Relaxed point defects in GeSi6C7 (P63)

Each is one defect in a periodic cell, named by the atoms that it adds and removes. Nearby atoms may have rearranged, and its site needn't be the most stable one. Unless it was free, the lattice is the bulk crystal's, which may come from another functional.

One interstitial C atom (C43Ge6Si36, charge +2), loosely relaxed in r2SCAN:
85
Lattice="8.1895 0 -5.0857 -4.0948 7.0923 -5.0857 4.0948 7.0923 5.0857" pbc="T T T"
Si 4.702 5.437 -7.632
Si 2.331 7.345 -7.615
Si 5.238 8.446 -7.617
C 6.919 3.262 -5.803
C 1.823 4.374 -5.736
C 4.699 5.413 -5.723
C -0.611 6.483 -5.736
C 7.575 6.493 -5.74
C 2.338 7.398 -5.719
C 5.245 8.448 -5.718
C 2.866 10.39 -5.749
C 5.951 11.459 -5.688
Si 7.579 1.638 -5.108
Si 5.236 3.719 -5.1
Si 2.947 5.729 -5.089
Si -2.345 6.781 -5.09
Si 5.839 6.773 -5.087
Si 0.594 7.756 -5.082
Si 3.493 8.742 -5.076
Si 6.43 9.759 -5.058
Si 7.058 12.836 -5.063
C 7.913 4.3 -3.404
C 4.707 0.602 -3.178
C 7.572 1.582 -3.194
C 2.251 2.71 -3.201
C 5.26 3.749 -3.208
C 2.956 5.733 -3.185
C -2.341 6.791 -3.185
C 5.857 6.78 -3.174
C 0.612 7.698 -3.197
C 8.825 7.792 -3.203
C 3.485 8.766 -3.18
C -1.839 9.825 -3.183
C 6.356 9.798 -3.182
C 1.219 10.867 -3.193
C 9.407 10.897 -3.218
C 7.038 12.798 -3.172
C 0 4.729 -3.085
C 4.089 11.815 -3.106
C 8.55 5.198 -2.762
Si -1.187 3.348 -2.598
Si 1.783 4.399 -2.569
Si -0.603 6.437 -2.564
Ge 4.043 2.338 -2.518
Si 6.833 3.114 -2.505
Si 4.701 5.419 -2.534
Si 2.346 7.403 -2.547
Si 5.219 8.459 -2.537
Ge 0.017 9.447 -2.533
Ge 8.191 9.534 -2.532
Si 2.925 10.455 -2.54
Si 5.851 11.481 -2.537
Si 3.501 13.51 -2.537
Si 10.227 4.407 -2.434
Si 7.553 6.723 -2.428
C 1.839 4.372 -0.665
C 2.874 10.413 -0.655
C 1.147 1.363 -0.636
C 4.699 5.41 -0.638
C 7.563 6.518 -0.596
C 2.338 7.405 -0.64
C 10.518 7.391 -0.643
C 5.237 8.45 -0.64
C -0.003 9.456 -0.554
C 8.176 9.455 -0.551
C 0.603 12.514 -0.643
C 4.084 2.361 -0.538
Ge -0.034 4.68 -0.298
Si 2.322 2.691 0.009
Si 5.25 3.724 0.012
Ge 8.183 4.722 -0.002
Si 2.954 5.742 -0.016
Si 5.814 6.787 0.022
Si 0.603 7.775 -0.005
Si 8.795 7.78 0.032
Si 3.488 8.762 -0.013
Si 6.411 9.782 0
Si 1.165 10.827 -0.012
Ge 4.092 11.819 0.002
C 3.008 5.771 1.89
C 5.862 6.79 1.912
C 3.498 8.768 1.887
Si 4.747 5.439 2.546
Si 2.361 7.432 2.544
Si 5.235 8.453 2.542

One interstitial C atom (C43Ge6Si36, charge +4), loosely relaxed in r2SCAN:
85
Lattice="8.1895 0 -5.0857 -4.0948 7.0923 -5.0857 4.0948 7.0923 5.0857" pbc="T T T"
Si 5.243 8.445 -7.665
Si 4.729 5.45 -7.615
Si 2.363 7.434 -7.635
C 2.859 10.419 -5.758
C 6.974 3.323 -5.735
C 1.844 4.393 -5.699
C 4.702 5.421 -5.719
C -0.6 6.469 -5.74
C 7.585 6.489 -5.736
C 2.344 7.412 -5.714
C 5.251 8.444 -5.747
C 5.931 11.484 -5.749
Si 3.5 8.775 -5.216
Si 6.412 9.786 -5.189
Si 7.591 1.674 -5.095
Si 5.274 3.739 -5.081
Ge 0.001 4.732 -5.054
Si 2.974 5.758 -5.065
Si -2.354 6.778 -5.091
Si 5.853 6.769 -5.104
Si 0.602 7.771 -5.086
Si 7.048 12.847 -5.1
C 4.632 10.147 -3.25
C 4.712 0.568 -3.196
C 7.588 1.683 -3.187
C 2.271 2.714 -3.19
C 5.3 3.749 -3.2
C 2.962 5.758 -3.173
C 5.864 6.723 -3.191
C -2.317 6.78 -3.191
C 0.631 7.718 -3.195
C 8.777 7.708 -3.194
C 3.661 9 -3.222
C -1.837 9.809 -3.198
C 6.093 9.862 -3.234
C 1.146 10.88 -3.202
C 9.384 10.874 -3.18
C 7.081 12.87 -3.19
C 0 4.731 -3.089
C 8.19 4.724 -3.096
C 4.183 11.569 -3.118
Si 7.014 3.365 -2.575
Si 9.954 4.405 -2.569
Ge 4.088 2.357 -2.526
Si -1.153 3.363 -2.524
Si 1.76 4.394 -2.523
Si 4.699 5.386 -2.531
Si -0.59 6.421 -2.531
Si 7.607 6.397 -2.543
Si 2.282 7.334 -2.49
Ge 8.316 9.436 -2.472
Ge -0.041 9.453 -2.532
Si 3.47 13.584 -2.502
Si 5.313 8.277 -2.437
Si 2.716 10.498 -2.415
Si 6.002 11.622 -2.439
C 1.154 1.357 -0.639
C 1.829 4.38 -0.648
C 4.697 5.409 -0.634
C 7.574 6.492 -0.642
C 2.345 7.424 -0.636
C 10.528 7.415 -0.64
C 5.253 8.436 -0.605
C 2.854 10.418 -0.602
C 0.597 12.509 -0.635
C 4.09 2.355 -0.549
C -0.008 9.461 -0.53
C 8.181 9.456 -0.54
Ge 8.189 4.723 -0.136
Si 2.326 2.691 -0.001
Si 5.243 3.721 -0.01
Ge 0.003 4.727 0.002
Si 2.95 5.726 -0.004
Si 5.841 6.748 0.023
Si 8.796 7.75 0.007
Si 0.58 7.768 0.002
Si 3.489 8.759 0.021
Si 6.431 9.786 0.027
Si 1.134 10.834 0.031
C 2.923 5.751 1.895
C 5.854 6.748 1.911
C 3.496 8.767 1.907
Si 2.352 7.414 2.549
Si 4.656 5.439 2.554
Si 5.244 8.455 2.556

One interstitial C atom (C43Ge6Si36, charge -2), loosely relaxed in r2SCAN:
85
Lattice="8.1895 0 -5.0857 -4.0948 7.0923 -5.0857 4.0948 7.0923 5.0857" pbc="T T T"
C 3.328 6.469 -8.409
Si 4.695 5.454 -7.692
Si 5.234 8.443 -7.656
Si 2.357 7.651 -7.613
C 4.689 5.434 -5.769
C 5.914 11.491 -5.78
C 6.986 3.335 -5.749
C 1.801 4.367 -5.732
C -0.593 6.503 -5.744
C 7.591 6.508 -5.746
C 2.327 7.466 -5.722
C 5.244 8.465 -5.746
C 2.879 10.456 -5.742
Si 2.941 5.754 -5.154
Si 7.58 1.668 -5.072
Si 5.265 3.75 -5.115
Ge -0.01 4.737 -5.075
Si -2.343 6.783 -5.073
Si 5.835 6.788 -5.123
Si 0.595 7.787 -5.076
Si 3.501 8.793 -5.099
Si 6.417 9.817 -5.078
Si 7.112 12.829 -5.027
C 7.133 12.057 -3.329
C 4.7 0.647 -3.204
C 7.615 1.882 -3.186
C 2.264 2.723 -3.196
C 5.307 3.79 -3.212
C 2.944 5.747 -3.217
C 5.845 6.736 -3.204
C -2.222 6.793 -3.193
C 0.64 7.728 -3.192
C 8.809 7.738 -3.211
C 3.5 8.776 -3.189
C 6.327 9.654 -3.2
C -1.823 9.825 -3.205
C 1.213 10.868 -3.208
C 9.519 10.854 -3.205
C 0.031 4.744 -3.091
C 8.206 4.81 -3.113
C 4.079 11.813 -3.095
Si 1.776 4.413 -2.555
Si 4.69 5.419 -2.571
Si 7.608 6.473 -2.555
Si 2.357 7.423 -2.563
Si 5.229 8.376 -2.553
Ge 8.202 9.522 -2.565
Ge 4.087 2.387 -2.547
Si -1.116 3.361 -2.544
Si 7.038 3.48 -2.545
Si 9.952 4.42 -2.55
Si -0.548 6.444 -2.546
Ge -0.006 9.476 -2.534
Si 2.915 10.462 -2.546
Si 5.797 11.307 -2.523
Si 3.535 13.52 -2.539
C 1.835 4.394 -0.662
C 4.697 5.428 -0.655
C 7.583 6.514 -0.661
C 2.345 7.422 -0.652
C 10.518 7.429 -0.679
C 2.879 10.413 -0.663
C 0.644 12.514 -0.675
C 1.155 1.366 -0.639
C 4.092 2.385 -0.557
C 5.249 8.443 -0.646
C 8.187 9.482 -0.564
C -0.002 9.481 -0.55
Si 2.327 2.704 0.002
Si 5.265 3.743 -0.003
Ge -0.001 4.749 -0.004
Ge 8.215 4.756 0.001
Si 2.952 5.752 -0.007
Si 5.854 6.784 -0.005
Si 0.594 7.79 0
Si 8.804 7.789 -0.017
Si 3.503 8.771 -0.006
Si 6.425 9.79 0
Si 1.168 10.842 0.019
C 2.956 5.75 1.892
C 5.879 6.773 1.895
C 3.532 8.761 1.894
Si 4.714 5.433 2.538
Si 2.346 7.431 2.534
Si 5.258 8.44 2.541

One interstitial C atom (C43Ge6Si36, charge -4), loosely relaxed in r2SCAN:
85
Lattice="8.1895 0 -5.0857 -4.0948 7.0923 -5.0857 4.0948 7.0923 5.0857" pbc="T T T"
Si 4.703 5.412 -7.624
Si 2.344 7.391 -7.605
Si 5.224 8.437 -7.638
C 6.164 11.423 -5.864
C 5.251 8.426 -5.753
C 2.626 10.252 -5.85
C 6.961 3.315 -5.747
C 1.884 4.328 -5.662
C 4.701 5.406 -5.719
C -0.63 6.55 -5.654
C 7.576 6.473 -5.74
C 2.343 7.361 -5.7
Si 7.57 1.654 -5.109
Si 5.245 3.713 -5.092
Ge 8.176 4.719 -5.067
Si 2.947 5.716 -5.066
Si -2.36 6.775 -5.069
Si 5.835 6.774 -5.102
Si 0.61 7.777 -5.053
Si 6.382 9.799 -5.086
Si 7.011 12.83 -5.079
Si 3.536 8.819 -5.036
Ge 4.538 12.257 -4.808
C 3.557 10.685 -4.746
C 4.707 0.634 -3.169
C 7.582 1.656 -3.215
C 2.252 2.681 -3.176
C 5.292 3.773 -3.217
C 2.929 5.697 -3.164
C -2.346 6.766 -3.172
C 5.849 6.759 -3.204
C 0.612 7.695 -3.168
C 8.792 7.681 -3.2
C -1.853 9.773 -3.22
C 6.336 9.809 -3.181
C 1.157 10.862 -3.225
C 9.399 10.853 -3.195
C 7.068 12.816 -3.161
C -0.01 4.717 -3.116
C 8.19 4.709 -3.081
C 3.486 8.64 -3.137
Si 3.009 10.506 -2.893
C 4.177 11.944 -2.701
Si -1.175 3.359 -2.562
Si 4.694 5.417 -2.552
Si -0.596 6.41 -2.55
Ge 4.089 2.37 -2.516
Si 6.996 3.339 -2.546
Si 1.743 4.372 -2.55
Si 9.987 4.378 -2.543
Si 7.582 6.412 -2.521
Si 2.338 7.371 -2.512
Si 5.225 8.425 -2.533
Ge 8.172 9.439 -2.523
Ge -0.016 9.469 -2.508
Si 5.891 11.505 -2.448
Si 3.506 13.562 -2.441
C 1.119 1.345 -0.65
C 1.811 4.365 -0.655
C 4.671 5.426 -0.653
C 7.512 6.593 -0.708
C 10.551 7.424 -0.68
C 2.851 10.39 -0.705
C 2.32 7.39 -0.623
C 5.228 8.443 -0.624
C 0.629 12.521 -0.63
C 4.012 2.347 -0.54
C -0.004 9.43 -0.525
C 8.203 9.434 -0.534
Ge 4.075 11.799 -0.097
Si 2.286 2.665 -0.001
Si 5.168 3.714 -0.021
Si 2.937 5.737 -0.006
Si 5.844 6.765 -0.003
Si 8.81 7.688 0.03
Si 0.591 7.756 0.011
Si 3.465 8.789 -0.034
Si 6.436 9.743 0.028
Si 1.183 10.808 -0.021
C 2.941 5.74 1.876
C 5.852 6.764 1.913
C 3.481 8.767 1.886
Si 2.343 7.403 2.526
Si 5.22 8.42 2.537
Si 4.694 5.406 2.554

One interstitial C atom (C43Ge6Si36, charge +1, atomic moments summing to 0.6 μB), loosely relaxed in r2SCAN:
85
Lattice="8.1895 0 -5.0857 -4.0948 7.0923 -5.0857 4.0948 7.0923 5.0857" pbc="T T T"
Si 4.707 5.443 -7.629
Si 2.332 7.336 -7.615
Si 5.234 8.451 -7.62
C 6.91 3.247 -5.823
C 7.574 6.509 -5.751
C 2.874 10.388 -5.763
C 1.824 4.372 -5.736
C 4.704 5.412 -5.719
C -0.61 6.484 -5.738
C 2.337 7.398 -5.718
C 5.246 8.45 -5.717
C 5.976 11.446 -5.648
Si 7.574 1.636 -5.108
Si 5.241 3.711 -5.094
Ge -0.002 4.727 -5.084
Si 2.948 5.728 -5.087
Si -2.344 6.785 -5.09
Si 5.843 6.776 -5.086
Si 0.592 7.76 -5.082
Si 3.495 8.746 -5.08
Si 7.063 12.828 -5.052
Si 6.44 9.757 -5.046
C 7.857 4.33 -3.455
C 4.705 0.595 -3.177
C 7.566 1.551 -3.195
C 2.248 2.709 -3.198
C 5.258 3.729 -3.202
C 2.96 5.729 -3.183
C -2.338 6.798 -3.186
C 5.869 6.777 -3.176
C 0.614 7.701 -3.199
C 8.836 7.838 -3.204
C 3.49 8.764 -3.181
C -1.849 9.839 -3.172
C 6.36 9.788 -3.173
C 1.219 10.867 -3.197
C 9.411 10.914 -3.221
C 7.04 12.789 -3.162
C -0.001 4.731 -3.091
C 4.089 11.813 -3.108
C 8.552 5.195 -2.746
Si -1.187 3.347 -2.599
Si 1.775 4.399 -2.558
Si -0.6 6.441 -2.562
Ge 4.043 2.335 -2.518
Si 6.875 3.12 -2.54
Si 4.716 5.408 -2.538
Si 7.599 6.708 -2.466
Si 2.349 7.401 -2.547
Si 5.229 8.449 -2.537
Ge 0.006 9.453 -2.536
Ge 8.201 9.547 -2.528
Si 2.926 10.454 -2.544
Si 5.851 11.472 -2.539
Si 3.5 13.506 -2.54
Si 10.171 4.422 -2.399
C 1.813 4.38 -0.66
C 2.876 10.411 -0.657
C 1.145 1.364 -0.636
C 4.697 5.407 -0.638
C 7.567 6.519 -0.61
C 2.34 7.404 -0.641
C 10.518 7.382 -0.642
C 5.238 8.446 -0.641
C 0.003 9.458 -0.556
C 0.608 12.517 -0.643
C 4.077 2.364 -0.535
C 8.174 9.455 -0.547
Ge -0.08 4.688 -0.252
Si 2.308 2.705 0.018
Si 5.257 3.722 0.004
Ge 8.196 4.721 -0.017
Si 2.943 5.735 -0.007
Si 5.822 6.782 0.016
Si 0.606 7.78 -0.002
Si 8.793 7.775 0.029
Si 3.491 8.758 -0.013
Si 6.411 9.78 0.002
Si 1.167 10.83 -0.012
C 3 5.766 1.9
C 5.861 6.788 1.91
C 3.501 8.767 1.882
Si 4.737 5.44 2.543
Si 2.358 7.433 2.54
Si 5.234 8.453 2.54

One interstitial C atom (C43Ge6Si36, charge +3, atomic moments summing to 0.6 μB), relaxed in r2SCAN:
85
Lattice="8.1895 0 -5.0857 -4.0948 7.0923 -5.0857 4.0948 7.0923 5.0857" pbc="T T T"
Si 5.242 8.447 -7.656
Si 4.725 5.445 -7.62
Si 2.36 7.428 -7.634
C 2.864 10.42 -5.757
C 5.926 11.483 -5.751
C 6.972 3.323 -5.734
C 1.841 4.389 -5.704
C 4.702 5.419 -5.722
C -0.601 6.473 -5.731
C 7.586 6.49 -5.736
C 2.344 7.41 -5.724
C 5.25 8.444 -5.748
Si 3.499 8.774 -5.181
Si 6.411 9.788 -5.161
Si 7.589 1.673 -5.093
Si 5.271 3.736 -5.078
Ge 0.001 4.732 -5.053
Si 2.971 5.759 -5.069
Si -2.352 6.778 -5.088
Si 5.85 6.775 -5.106
Si 0.606 7.77 -5.084
Si 7.043 12.841 -5.103
C 4.633 10.129 -3.285
C 4.708 0.56 -3.196
C 7.587 1.681 -3.189
C 2.271 2.717 -3.186
C 5.302 3.75 -3.197
C 2.959 5.765 -3.173
C 5.86 6.732 -3.193
C -2.317 6.78 -3.189
C 0.641 7.72 -3.194
C 8.774 7.714 -3.195
C 3.624 8.941 -3.234
C -1.835 9.809 -3.199
C 6.147 9.846 -3.248
C 1.162 10.878 -3.202
C 9.379 10.866 -3.18
C 7.074 12.86 -3.191
C -0.001 4.73 -3.087
C 8.19 4.725 -3.097
C 4.171 11.612 -3.144
Si 7.016 3.365 -2.564
Si 9.953 4.404 -2.56
Ge 4.09 2.35 -2.527
Si -1.162 3.362 -2.524
Si 1.763 4.402 -2.523
Si 4.698 5.391 -2.535
Si -0.582 6.427 -2.531
Si 7.605 6.403 -2.542
Si 2.322 7.381 -2.495
Ge 8.256 9.444 -2.474
Ge -0.033 9.455 -2.532
Si 3.483 13.545 -2.499
Si 5.307 8.296 -2.443
Si 2.747 10.496 -2.427
Si 5.98 11.605 -2.449
C 7.571 6.498 -0.654
C 1.154 1.357 -0.638
C 1.83 4.381 -0.647
C 4.696 5.411 -0.636
C 2.344 7.422 -0.629
C 10.526 7.414 -0.639
C 5.251 8.441 -0.606
C 2.859 10.417 -0.607
C 0.597 12.509 -0.637
C 4.092 2.357 -0.548
C -0.006 9.462 -0.539
C 8.184 9.456 -0.53
Ge 8.185 4.733 -0.092
Si 2.327 2.692 0
Si 5.252 3.722 -0.011
Ge 0.002 4.728 0.004
Si 2.948 5.731 -0.001
Si 5.845 6.75 0.019
Si 8.789 7.749 0.005
Si 0.582 7.771 0.002
Si 3.489 8.759 0.023
Si 6.431 9.787 0.03
Si 1.134 10.831 0.028
C 2.924 5.75 1.897
C 5.861 6.747 1.912
C 3.496 8.767 1.91
Si 2.344 7.417 2.548
Si 4.661 5.438 2.551
Si 5.247 8.452 2.555

One interstitial C atom (C43Ge6Si36, charge -1, atomic moments summing to 0.5 μB), loosely relaxed in r2SCAN:
85
Lattice="8.1895 0 -5.0857 -4.0948 7.0923 -5.0857 4.0948 7.0923 5.0857" pbc="T T T"
C 3.277 6.42 -8.437
Si 4.756 5.445 -7.68
Si 2.357 7.661 -7.594
Si 5.245 8.478 -7.647
C 4.69 5.434 -5.772
C 5.918 11.492 -5.777
C 6.982 3.339 -5.749
C 1.807 4.366 -5.724
C -0.589 6.504 -5.74
C 7.587 6.508 -5.745
C 2.335 7.463 -5.716
C 5.247 8.47 -5.741
C 2.883 10.454 -5.743
Si 7.585 1.679 -5.078
Si 5.265 3.745 -5.106
Ge -0.01 4.737 -5.072
Si 2.941 5.754 -5.142
Si -2.339 6.791 -5.088
Si 5.838 6.792 -5.114
Si 0.596 7.79 -5.075
Si 3.504 8.797 -5.091
Si 6.421 9.815 -5.076
Si 7.129 12.829 -5.095
C 7.096 12.09 -3.355
C 4.711 0.642 -3.202
C 7.618 1.867 -3.183
C 2.265 2.723 -3.195
C 5.308 3.789 -3.21
C 2.942 5.746 -3.215
C 5.843 6.735 -3.202
C -2.254 6.81 -3.193
C 0.63 7.727 -3.192
C 8.81 7.731 -3.211
C 3.497 8.774 -3.186
C 6.328 9.656 -3.193
C -1.817 9.834 -3.207
C 1.218 10.87 -3.21
C 9.483 10.856 -3.204
C 0.019 4.746 -3.09
C 8.208 4.805 -3.112
C 4.087 11.813 -3.094
Si 1.773 4.413 -2.553
Si 9.955 4.426 -2.555
Si 4.688 5.419 -2.566
Si 7.606 6.465 -2.553
Si 2.352 7.421 -2.561
Ge 8.196 9.489 -2.556
Ge 4.089 2.387 -2.545
Si -1.127 3.364 -2.541
Si 7.039 3.476 -2.545
Si -0.557 6.447 -2.541
Si 5.226 8.372 -2.548
Ge -0.002 9.48 -2.535
Si 2.915 10.46 -2.545
Si 5.782 11.287 -2.5
Si 3.537 13.522 -2.537
C 1.834 4.396 -0.663
C 4.699 5.427 -0.654
C 7.586 6.512 -0.659
C 2.343 7.422 -0.652
C 10.526 7.431 -0.679
C 2.881 10.414 -0.66
C 0.658 12.513 -0.683
C 1.156 1.371 -0.641
C 4.096 2.385 -0.557
C 5.249 8.443 -0.644
C 8.19 9.477 -0.56
C -0.001 9.48 -0.55
Si 2.331 2.709 -0.003
Si 5.268 3.743 -0.005
Ge 0.001 4.75 -0.003
Ge 8.214 4.755 0
Si 2.953 5.752 -0.01
Si 5.855 6.783 -0.007
Si 0.595 7.787 -0.003
Si 8.807 7.784 -0.014
Si 3.502 8.77 -0.009
Si 6.427 9.783 0.006
Si 1.169 10.837 0.006
C 2.96 5.753 1.891
C 5.882 6.779 1.894
C 3.522 8.77 1.893
Si 4.722 5.434 2.525
Si 2.35 7.43 2.528
Si 5.256 8.445 2.539

One interstitial C atom (C43Ge6Si36, charge -3, atomic moments summing to 0.4 μB), loosely relaxed in r2SCAN:
85
Lattice="8.1895 0 -5.0857 -4.0948 7.0923 -5.0857 4.0948 7.0923 5.0857" pbc="T T T"
Si 4.711 5.419 -7.626
Si 2.349 7.398 -7.605
Si 5.228 8.44 -7.631
C 2.572 10.198 -5.879
C 6.094 11.48 -5.793
C 6.964 3.316 -5.739
C 1.865 4.334 -5.676
C 4.701 5.411 -5.722
C -0.616 6.523 -5.672
C 7.575 6.475 -5.734
C 2.343 7.349 -5.702
C 5.252 8.432 -5.747
Si 7.576 1.656 -5.101
Si 5.246 3.725 -5.094
Ge 8.178 4.722 -5.059
Si 2.945 5.711 -5.065
Si -2.344 6.778 -5.073
Si 5.837 6.777 -5.095
Si 0.609 7.769 -5.058
Si 6.381 9.804 -5.073
Si 7.077 12.842 -5.081
Si 3.523 8.788 -5.042
Ge 4.457 12.176 -4.861
C 3.489 10.636 -4.776
C 4.713 0.645 -3.175
C 7.588 1.656 -3.214
C 2.252 2.686 -3.179
C 5.287 3.776 -3.224
C 2.93 5.694 -3.161
C -2.338 6.772 -3.175
C 5.857 6.761 -3.19
C 0.613 7.694 -3.169
C 8.793 7.686 -3.194
C -1.85 9.788 -3.195
C 6.339 9.811 -3.177
C 1.152 10.858 -3.227
C 9.406 10.856 -3.2
C 7.076 12.826 -3.168
C -0.007 4.718 -3.101
C 8.186 4.708 -3.062
C 3.49 8.631 -3.134
Si 3.006 10.497 -2.916
C 4.212 11.97 -2.842
Si 6.981 3.329 -2.554
Si -1.172 3.359 -2.551
Ge 4.086 2.376 -2.514
Si 1.749 4.373 -2.539
Si 9.975 4.392 -2.526
Si 4.694 5.417 -2.548
Si -0.593 6.414 -2.542
Si 7.589 6.413 -2.517
Si 2.339 7.368 -2.509
Si 5.226 8.425 -2.531
Ge 8.177 9.447 -2.532
Ge -0.01 9.462 -2.512
Si 5.904 11.512 -2.462
Si 3.52 13.569 -2.457
C 7.555 6.568 -0.672
C 10.544 7.418 -0.661
C 2.872 10.402 -0.72
C 1.12 1.344 -0.647
C 1.812 4.367 -0.644
C 4.677 5.421 -0.647
C 2.319 7.393 -0.618
C 5.243 8.434 -0.625
C 0.642 12.519 -0.636
C 3.991 2.332 -0.539
C -0.01 9.444 -0.527
C 8.198 9.452 -0.542
Si 2.278 2.668 0.011
Si 5.15 3.697 -0.024
Si 2.938 5.738 0.002
Si 5.848 6.759 0.007
Si 8.804 7.747 0.023
Si 0.587 7.76 0.013
Si 3.475 8.786 -0.038
Si 6.429 9.751 0.024
Si 1.195 10.807 -0.027
Ge 4.079 11.795 -0.047
C 2.942 5.738 1.893
C 5.859 6.764 1.916
C 3.484 8.767 1.889
Si 4.703 5.404 2.545
Si 2.344 7.406 2.531
Si 5.225 8.425 2.538

One interstitial Si atom (C42Ge6Si37, charge +4), loosely relaxed in r2SCAN:
85
Lattice="8.1895 0 -5.0857 -4.0948 7.0923 -5.0857 4.0948 7.0923 5.0857" pbc="T T T"
Si 2.356 7.387 -7.672
Si 4.682 5.381 -7.632
Si 5.127 8.465 -7.535
C 2.422 7.387 -5.765
C 5.919 11.437 -5.752
C 6.98 3.302 -5.736
C 1.83 4.379 -5.734
C 4.721 5.409 -5.744
C -0.614 6.507 -5.712
C 7.581 6.472 -5.702
C 5.254 8.446 -5.696
C 2.867 10.397 -5.735
Si -2.441 6.685 -5.251
Si 0.741 7.725 -5.24
Si 7.564 1.66 -5.086
Si 5.267 3.708 -5.088
Ge 8.167 4.707 -5.055
Si 2.977 5.708 -5.1
Si 5.84 6.762 -5.065
Si 3.507 8.774 -5.071
Si 6.424 9.781 -5.051
Ge 4.087 11.813 -5.082
Si 7.018 12.807 -5.102
Si -1.129 8.101 -3.965
C 4.712 0.597 -3.195
C 7.569 1.677 -3.187
C 2.27 2.709 -3.192
C 5.303 3.769 -3.191
C 2.936 5.739 -3.202
C -2.286 6.826 -3.219
C 5.853 6.76 -3.178
C 0.543 7.702 -3.229
C 8.805 7.689 -3.184
C 3.486 8.767 -3.183
C -1.791 9.708 -3.231
C 6.363 9.799 -3.182
C 1.252 10.879 -3.201
C 9.424 10.863 -3.189
C 7.057 12.814 -3.203
C 0.008 4.685 -3.093
C 8.2 4.698 -3.089
C 4.111 11.823 -3.083
Ge 4.094 2.35 -2.584
Si 1.777 4.399 -2.574
Si 3.499 13.518 -2.582
Si -1.167 3.328 -2.532
Si 7.002 3.367 -2.531
Si 9.95 4.411 -2.541
Si 4.696 5.42 -2.545
Si 7.6 6.413 -2.531
Si 2.385 7.403 -2.546
Si 5.25 8.434 -2.538
Ge 8.19 9.446 -2.526
Si 2.961 10.463 -2.531
Si 5.87 11.482 -2.533
Si -0.548 6.289 -2.432
Ge 0.115 9.566 -2.402
C 1.804 4.437 -0.685
C 7.582 6.471 -0.65
C 2.33 7.416 -0.657
C 0.562 12.442 -0.679
C 1.157 1.351 -0.645
C 4.688 5.4 -0.642
C 10.536 7.391 -0.64
C 5.247 8.442 -0.64
C 2.883 10.415 -0.649
C 4.077 2.324 -0.522
C 0.007 9.443 -0.497
C 8.191 9.45 -0.547
Si 2.276 2.796 -0.157
Si 5.271 3.732 0.008
Si 2.954 5.755 -0.017
Si 5.845 6.768 -0.019
Si 0.607 7.744 0.033
Si 8.782 7.753 -0.01
Si 3.501 8.759 -0.009
Si 6.426 9.773 -0.006
Si 1.191 10.799 0.032
Ge 4.104 11.797 0.018
C 2.937 5.708 1.883
C 5.849 6.767 1.899
C 3.491 8.745 1.902
Si 4.689 5.423 2.498
Si 2.343 7.393 2.542
Si 5.242 8.439 2.489

One interstitial Si atom (C42Ge6Si37, charge +3, atomic moments summing to 0.5 μB), loosely relaxed in r2SCAN:
85
Lattice="8.1895 0 -5.0857 -4.0948 7.0923 -5.0857 4.0948 7.0923 5.0857" pbc="T T T"
Si 2.341 7.388 -7.662
Si 4.679 5.388 -7.617
Si 5.092 8.474 -7.514
C -0.597 6.45 -5.769
C 2.382 7.394 -5.754
C 6.975 3.307 -5.741
C 1.837 4.372 -5.744
C 4.707 5.41 -5.733
C 7.583 6.462 -5.689
C 5.243 8.448 -5.683
C 2.88 10.402 -5.743
C 5.93 11.451 -5.745
Si -2.384 6.731 -5.247
Si 0.66 7.741 -5.235
Si 7.57 1.658 -5.107
Si 5.266 3.714 -5.093
Ge 8.186 4.69 -5.053
Si 2.957 5.719 -5.1
Si 5.835 6.759 -5.064
Si 3.482 8.767 -5.069
Si 6.422 9.789 -5.054
Ge 4.096 11.811 -5.091
Si 7.038 12.817 -5.101
Si -1.157 8.103 -3.773
C 4.707 0.595 -3.206
C 7.555 1.679 -3.196
C 2.274 2.704 -3.207
C 5.308 3.779 -3.209
C 2.932 5.735 -3.199
C -2.312 6.797 -3.176
C 5.852 6.764 -3.179
C 0.556 7.692 -3.201
C 8.805 7.688 -3.185
C 3.48 8.763 -3.18
C -1.81 9.744 -3.198
C 6.365 9.797 -3.187
C 1.257 10.89 -3.217
C 9.423 10.868 -3.184
C 7.056 12.819 -3.199
C 0.013 4.675 -3.106
C 8.202 4.701 -3.087
C 4.117 11.811 -3.109
Ge 4.105 2.361 -2.588
Si 1.782 4.385 -2.567
Si 4.694 5.421 -2.551
Si 3.505 13.498 -2.588
Si -1.166 3.324 -2.538
Si 7 3.372 -2.539
Si 9.954 4.415 -2.529
Si 7.598 6.412 -2.534
Si 2.377 7.396 -2.538
Si 5.247 8.437 -2.541
Ge 8.192 9.446 -2.528
Si 2.963 10.464 -2.541
Si 5.872 11.482 -2.543
Si -0.54 6.259 -2.412
Ge 0.132 9.593 -2.389
C 1.126 1.357 -0.683
C 1.815 4.403 -0.678
C 7.582 6.472 -0.655
C 2.332 7.404 -0.652
C 2.88 10.406 -0.658
C 0.587 12.468 -0.669
C 4.112 2.37 -0.582
C 4.693 5.409 -0.65
C 10.534 7.391 -0.647
C 5.247 8.445 -0.646
C 8.195 9.447 -0.552
C 0.012 9.451 -0.489
Si 2.312 2.733 -0.148
Si 5.275 3.735 -0.022
Si 2.953 5.735 -0.018
Si 5.845 6.771 -0.023
Si 0.611 7.743 0.033
Si 8.786 7.751 -0.013
Si 3.497 8.754 -0.017
Si 6.43 9.775 -0.013
Si 1.196 10.819 0.034
Ge 4.109 11.792 -0.008
C 2.944 5.707 1.884
C 5.853 6.77 1.887
C 3.486 8.745 1.884
Si 4.698 5.433 2.507
Si 2.347 7.391 2.536
Si 5.235 8.442 2.487
